Relaxed structures: F-43m ZnTe(110) on Cmcm CaPtO3(110)

3 cells of ZnTe(110) on 2 of CaPtO3(110), with [1-1-2] along [001]; the film is strained by −1.3% and −1.9% in the plane and +1.3% along its normal. The learned potential PET-MAD placed the film on the substrate, for up to three pairs of terminations. DFT then relaxed up to 6 Å on each side of the interface, with the rest of the substrate held and the rest of the film rigid, and the same atoms of each slab alone.

The interface (32 Ca, 96 O, 32 Pt, 27 Te and 27 Zn atoms), relaxed in r2SCAN+rVV10:
214
Lattice="0 7.3569 0 -10.3379 0 0 0 0 57.6" pbc="T T F"
O -9.605 0.928 7.253
O -4.436 0.928 7.253
O -7.191 4.321 7.81
O -2.022 4.321 7.81
Ca -6.016 2.398 7.922
Ca -0.847 2.398 7.922
O -9.485 5.71 8.508
O -4.316 5.71 8.508
Pt -8.913 0.264 8.873
Pt -3.744 0.264 8.873
Pt -8.693 3.95 8.938
Pt -3.524 3.95 8.938
O -7.96 2.01 9.046
O -2.792 2.01 9.046
Ca -6.332 5.598 9.528
Ca -1.163 5.598 9.528
O -5.327 3.416 10.001
O -0.158 3.416 10.001
O -5.32 0.347 10.079
O -0.151 0.347 10.079
O -8.115 3.99 10.842
O -2.946 3.99 10.842
O -8.075 7.033 10.772
O -2.906 7.033 10.772
Ca -6.946 1.832 11.11
Ca -1.777 1.832 11.11
O -5.365 5.515 11.638
O -0.196 5.515 11.638
Pt -9.793 3.674 11.91
Pt -4.623 3.674 11.91
Pt -9.754 7.351 11.92
Pt -4.585 7.351 11.92
O -8.997 1.837 12.147
O -3.828 1.837 12.147
Ca -7.418 5.553 12.62
Ca -2.249 5.553 12.62
O -6.296 0.347 13.013
O -1.127 0.347 13.013
O -6.296 3.331 13.013
O -1.127 3.331 13.013
O -9.044 4.026 13.786
O -3.875 4.026 13.786
O -9.044 7.009 13.786
O -3.875 7.009 13.786
Ca -7.898 1.839 14.151
Ca -2.729 1.839 14.151
O -6.342 5.518 14.647
O -1.173 5.518 14.647
Pt -5.563 0 14.896
Pt -0.394 0 14.896
Pt -5.563 3.679 14.896
Pt -0.394 3.679 14.896
O -9.953 1.839 15.145
O -4.784 1.839 15.145
Ca -8.398 5.518 15.641
Ca -3.228 5.518 15.641
O -7.251 0.347 16.006
O -2.082 0.347 16.006
O -7.251 3.331 16.006
O -2.082 3.331 16.006
O -9.999 4.026 16.779
O -4.83 4.026 16.779
O -9.999 7.009 16.779
O -4.83 7.009 16.779
Ca -8.853 1.839 17.145
Ca -3.684 1.839 17.145
O -7.297 5.518 17.641
O -2.128 5.518 17.641
Pt -6.518 0 17.889
Pt -1.349 0 17.889
Pt -6.518 3.679 17.889
Pt -1.349 3.679 17.889
O -5.739 1.839 18.138
O -0.57 1.839 18.138
Ca -9.352 5.518 18.634
Ca -4.184 5.518 18.634
O -8.206 0.347 19
O -3.037 0.347 19
O -8.206 3.331 19
O -3.037 3.331 19
O -5.785 4.026 19.772
O -0.616 4.026 19.772
O -5.785 7.009 19.772
O -0.616 7.009 19.772
Ca -9.808 1.839 20.138
Ca -4.639 1.839 20.138
O -8.252 5.518 20.634
O -3.083 5.518 20.634
Pt -7.473 0 20.883
Pt -2.304 0 20.883
Pt -7.473 3.679 20.883
Pt -2.304 3.679 20.883
O -6.694 1.839 21.131
O -1.525 1.839 21.131
Ca -10.307 5.518 21.628
Ca -5.138 5.518 21.628
O -9.161 0.347 21.993
O -3.992 0.347 21.993
O -9.161 3.331 21.993
O -3.992 3.331 21.993
O -6.74 4.026 22.766
O -1.571 4.026 22.766
O -6.74 7.009 22.766
O -1.571 7.009 22.766
Ca -5.594 1.839 23.131
Ca -0.425 1.839 23.131
O -9.207 5.518 23.628
O -4.038 5.518 23.628
Pt -8.428 0 23.876
Pt -3.259 0 23.876
Pt -8.428 3.679 23.876
Pt -3.259 3.679 23.876
O -7.649 1.839 24.125
O -2.48 1.839 24.125
Ca -6.093 5.518 24.621
Ca -0.925 5.518 24.621
O -10.116 0.347 24.987
O -4.947 0.347 24.987
O -10.116 3.331 24.987
O -4.947 3.331 24.987
O -2.555 4.038 25.738
O -7.658 7.013 25.738
O -7.675 4.037 25.756
O -2.551 7.009 25.751
Ca -6.543 1.847 26.126
Ca -1.387 1.792 26.099
O -10.162 5.521 26.62
O -4.962 5.535 26.619
Pt -9.404 3.673 26.843
Pt -9.338 7.349 26.84
Pt -4.209 0.03 26.878
Pt -4.199 3.686 26.885
O -8.595 1.843 27.116
O -3.431 1.857 27.139
Ca -6.972 5.499 27.616
O -0.802 3.285 27.725
Ca -1.89 5.468 27.693
O -0.683 0.336 27.919
O -5.843 3.353 28.049
O -5.853 0.386 28.091
O -8.7 3.992 28.709
O -8.496 7.006 28.659
O -3.389 7.098 28.676
O -3.421 4.021 28.752
Ca -7.504 1.873 29.137
Ca -2.266 1.944 29.097
O -0.767 5.341 29.633
O -5.831 5.564 29.66
Pt -0.008 7.157 29.765
Pt -5.048 3.751 29.944
Pt -4.924 7.344 29.939
Pt -10.205 3.564 30.007
O -9.518 1.684 30.259
O -4.22 1.878 30.316
Ca -8.033 5.339 30.526
O -6.871 3.401 30.815
O -1.314 3.229 31.368
O -3.599 6.99 31.43
Ca -1.761 5.617 31.623
O -9.835 6.464 31.572
Zn -9.143 0.861 32.037
Te -6.618 0.201 32.202
Zn -3.696 1.373 32.272
Zn -6.636 2.83 32.594
Te -4.292 3.998 32.594
Te -1.029 1.935 32.892
Te -0.869 5.757 34.769
Te -7.855 3.143 34.895
Zn -3.485 5.485 34.879
Te -4.217 0.628 34.967
Zn -0.167 3.29 34.967
Zn -6.751 0.812 35.255
Zn -3.431 1.818 37.123
Te -0.846 1.916 37.098
Zn -6.895 4.285 37.077
Te -4.304 4.284 37.063
Te -7.826 6.728 37.107
Zn -0.122 6.759 37.06
Zn -6.941 0.624 39.263
Te -4.333 0.646 39.263
Te -7.779 3.099 39.263
Zn -0.049 3.076 39.263
Zn -3.495 5.529 39.263
Te -0.887 5.551 39.263
Zn -3.495 1.85 41.441
Te -0.887 1.873 41.442
Zn -6.941 4.303 41.441
Te -4.333 4.325 41.442
Te -7.779 6.777 41.442
Zn -0.049 6.755 41.441
Zn -6.941 0.624 43.62
Te -4.333 0.646 43.62
Te -7.779 3.099 43.62
Zn -0.049 3.076 43.62
Zn -3.495 5.529 43.62
Te -0.887 5.551 43.62
Zn -3.485 1.859 45.765
Te -0.873 1.887 45.816
Zn -6.931 4.311 45.765
Te -4.319 4.34 45.816
Te -7.765 6.792 45.816
Zn -0.039 6.763 45.765
Te -4.33 0.636 47.933
Te -7.776 3.089 47.933
Te -0.884 5.541 47.933
Zn -6.948 0.6 48.061
Zn -0.056 3.053 48.061
Zn -3.502 5.505 48.061
Zn -3.215 2.233 49.609
Zn -6.661 4.685 49.609
Zn -10.107 7.137 49.609
Te -0.778 2.013 50.358
Te -4.224 4.465 50.358
Te -7.67 6.918 50.358

The strained slab of F-43m ZnTe(110) alone (27 Te and 27 Zn atoms), relaxed in r2SCAN+rVV10:
54
Lattice="0 7.3569 0 -10.3379 0 0 0 0 32" pbc="T T F"
Te -0.847 2.019 7.085
Te -4.294 4.472 7.083
Te -7.738 6.925 7.082
Zn -3.283 2.243 7.836
Zn -6.73 4.695 7.835
Zn -10.175 7.147 7.836
Zn -7.01 0.606 9.381
Zn -0.117 3.059 9.381
Zn -3.565 5.511 9.381
Te -4.392 0.644 9.514
Te -7.838 3.095 9.513
Te -0.948 5.547 9.513
Te -0.931 1.888 11.623
Te -4.378 4.341 11.623
Te -7.824 6.794 11.623
Zn -3.542 1.861 11.68
Zn -6.989 4.314 11.68
Zn -0.096 6.765 11.679
Zn -7.002 0.621 13.822
Te -4.394 0.643 13.822
Te -7.84 3.096 13.822
Zn -0.11 3.074 13.822
Zn -3.556 5.526 13.822
Te -0.948 5.548 13.822
Zn -3.556 1.847 16.001
Te -0.948 1.87 16.001
Zn -7.002 4.3 16.001
Te -4.394 4.322 16.001
Te -7.84 6.774 16.001
Zn -0.11 6.752 16.001
Zn -7.002 0.621 18.18
Te -4.394 0.643 18.18
Te -7.84 3.096 18.18
Zn -0.11 3.074 18.18
Zn -3.556 5.526 18.18
Te -0.948 5.548 18.18
Zn -3.546 1.856 20.324
Zn -6.992 4.308 20.324
Zn -0.1 6.761 20.324
Te -0.933 1.885 20.375
Te -4.379 4.337 20.375
Te -7.825 6.789 20.375
Te -4.391 0.633 22.492
Te -7.837 3.086 22.492
Te -0.945 5.538 22.492
Zn -7.009 0.598 22.62
Zn -0.117 3.05 22.62
Zn -3.563 5.502 22.62
Zn -3.276 2.23 24.169
Zn -6.722 4.682 24.169
Zn -10.168 7.134 24.169
Te -0.838 2.01 24.918
Te -4.284 4.462 24.918
Te -7.73 6.915 24.918

The interface (32 Ca, 96 O, 32 Pt, 27 Te and 27 Zn atoms), relaxed in r2SCAN+rVV10:
214
Lattice="0 7.3569 0 -10.3379 0 0 0 0 56" pbc="T T F"
O -7.044 3.848 6.831
O -1.875 3.848 6.831
O -7.042 7.208 6.831
O -1.873 7.208 6.831
Ca -5.908 1.849 7.253
Ca -0.739 1.849 7.253
O -9.153 5.524 7.547
O -3.984 5.524 7.547
Pt -8.517 3.723 8.008
Pt -3.348 3.723 8.008
Pt -8.515 7.325 8.007
Pt -3.346 7.325 8.007
O -7.856 1.846 8.304
O -2.688 1.846 8.304
Ca -6.093 5.526 8.276
Ca -0.924 5.526 8.276
O -5.223 0.323 9.049
O -0.054 0.323 9.049
O -5.221 3.361 9.048
O -0.052 3.361 9.048
O -8.089 3.976 9.93
O -2.92 3.976 9.93
O -8.092 7.058 9.929
O -2.923 7.058 9.929
Ca -6.867 1.84 10.291
Ca -1.698 1.84 10.291
O -5.356 5.518 10.602
O -0.187 5.518 10.602
Pt -9.776 3.679 10.965
Pt -4.607 3.679 10.965
Pt -9.777 7.355 10.965
Pt -4.607 7.355 10.965
O -9.006 1.838 11.24
O -3.837 1.838 11.24
Ca -7.371 5.518 11.661
Ca -2.202 5.518 11.661
O -6.296 0.347 12.08
O -1.127 0.347 12.08
O -6.296 3.331 12.08
O -1.127 3.331 12.08
O -9.044 4.026 12.853
O -3.875 4.026 12.853
O -9.044 7.009 12.853
O -3.875 7.009 12.853
Ca -7.898 1.839 13.218
Ca -2.729 1.839 13.218
O -6.342 5.518 13.715
O -1.173 5.518 13.715
Pt -5.563 0 13.963
Pt -0.394 0 13.963
Pt -5.563 3.679 13.963
Pt -0.394 3.679 13.963
O -9.953 1.839 14.212
O -4.784 1.839 14.212
Ca -8.398 5.518 14.708
Ca -3.228 5.518 14.708
O -7.251 0.347 15.074
O -2.082 0.347 15.074
O -7.251 3.331 15.074
O -2.082 3.331 15.074
O -9.999 4.026 15.846
O -4.83 4.026 15.846
O -9.999 7.009 15.846
O -4.83 7.009 15.846
Ca -8.853 1.839 16.212
Ca -3.684 1.839 16.212
O -7.297 5.518 16.708
O -2.128 5.518 16.708
Pt -6.518 0 16.956
Pt -1.349 0 16.956
Pt -6.518 3.679 16.956
Pt -1.349 3.679 16.956
O -5.739 1.839 17.205
O -0.57 1.839 17.205
Ca -9.352 5.518 17.701
Ca -4.184 5.518 17.701
O -8.206 0.347 18.067
O -3.037 0.347 18.067
O -8.206 3.331 18.067
O -3.037 3.331 18.067
O -5.785 4.026 18.84
O -0.616 4.026 18.84
O -5.785 7.009 18.84
O -0.616 7.009 18.84
Ca -9.808 1.839 19.205
Ca -4.639 1.839 19.205
O -8.252 5.518 19.701
O -3.083 5.518 19.701
Pt -7.473 0 19.95
Pt -2.304 0 19.95
Pt -7.473 3.679 19.95
Pt -2.304 3.679 19.95
O -6.694 1.839 20.198
O -1.525 1.839 20.198
Ca -10.307 5.518 20.695
Ca -5.138 5.518 20.695
O -9.161 0.347 21.06
O -3.992 0.347 21.06
O -9.161 3.331 21.06
O -3.992 3.331 21.06
O -6.74 4.026 21.833
O -1.571 4.026 21.833
O -6.74 7.009 21.833
O -1.571 7.009 21.833
Ca -5.594 1.839 22.198
Ca -0.425 1.839 22.198
O -9.207 5.518 22.695
O -4.038 5.518 22.695
Pt -8.428 0 22.943
Pt -3.259 0 22.943
Pt -8.428 3.679 22.943
Pt -3.259 3.679 22.943
O -7.649 1.839 23.192
O -2.48 1.839 23.192
Ca -6.093 5.518 23.688
Ca -0.925 5.518 23.688
O -10.116 0.347 24.054
O -4.947 0.347 24.054
O -10.116 3.331 24.054
O -4.947 3.331 24.054
O -7.699 4.021 24.83
O -2.522 4.031 24.814
O -7.68 7.011 24.821
O -2.556 6.997 24.807
Ca -6.589 1.821 25.206
Ca -1.39 1.844 25.194
O -10.139 5.507 25.655
O -4.997 5.53 25.672
Pt -9.402 0 25.938
Pt -4.219 0.004 25.934
Pt -4.207 3.692 25.895
Pt -9.384 3.667 25.962
O -8.623 1.831 26.238
O -3.457 1.847 26.192
Ca -1.807 5.549 26.637
Ca -7.085 5.552 26.623
O -0.808 0.356 26.867
O -0.718 3.312 27.049
O -5.877 3.386 26.961
O -5.869 0.406 27.072
O -3.448 3.999 27.737
O -8.665 6.985 27.824
O -3.481 6.99 27.833
O -8.648 3.995 27.875
Ca -2.387 1.744 28.186
Ca -7.67 1.834 28.321
O -5.896 5.553 28.576
O -0.698 5.438 28.678
Pt -5.161 3.698 28.856
Pt -5.141 0.006 28.99
Pt -10.332 3.569 29.022
Pt -10.269 7.261 29.059
O -9.601 1.722 29.453
O -4.497 1.901 29.467
Ca -2.758 5.361 29.45
Ca -7.846 5.615 29.645
O -1.8 3.216 29.883
O -6.747 3.491 29.991
O -6.825 0.449 30.071
O -1.584 0.184 30.229
Zn -6.141 2.061 31.085
Zn -1.794 1.848 31.172
Zn -0.182 6.476 31.436
Te -9.586 3.911 31.569
Te -4.827 7.071 31.65
Te -2.595 5.616 32.406
Te -5.97 3.636 33.545
Zn -6.579 6.188 33.571
Te -9.077 7.06 33.611
Zn -9.96 2.223 33.679
Te -2.197 1.756 33.764
Zn -3.469 3.954 34.15
Zn -9.938 5.621 35.735
Te -5.742 0.263 35.773
Zn -3.139 0.419 35.913
Zn -6.567 2.773 35.935
Te -9.15 3.111 35.972
Te -2.225 5.357 36.01
Zn -10.011 1.701 38.066
Te -2.281 1.679 38.066
Te -5.727 4.131 38.066
Zn -3.119 4.154 38.066
Te -9.173 6.584 38.066
Zn -6.565 6.606 38.066
Te -5.727 0.453 40.245
Zn -3.119 0.475 40.245
Te -9.173 2.905 40.245
Zn -6.565 2.928 40.245
Zn -10.011 5.38 40.245
Te -2.281 5.358 40.245
Zn -10.011 1.701 42.424
Te -2.281 1.679 42.424
Te -5.727 4.131 42.424
Zn -3.119 4.154 42.424
Te -9.173 6.584 42.424
Zn -6.565 6.606 42.424
Te -5.741 0.438 44.619
Zn -3.129 0.467 44.568
Te -9.187 2.89 44.619
Zn -6.575 2.919 44.568
Te -2.295 5.343 44.619
Zn -10.021 5.371 44.568
Te -2.284 1.689 46.736
Te -5.73 4.141 46.736
Te -9.176 6.594 46.736
Zn -10.004 1.725 46.864
Zn -3.112 4.177 46.864
Zn -6.558 6.63 46.864
Zn -3.399 0.093 48.413
Zn -6.845 2.545 48.413
Zn -10.291 4.997 48.413
Te -5.836 0.313 49.161
Te -9.282 2.765 49.161
Te -2.39 5.217 49.161
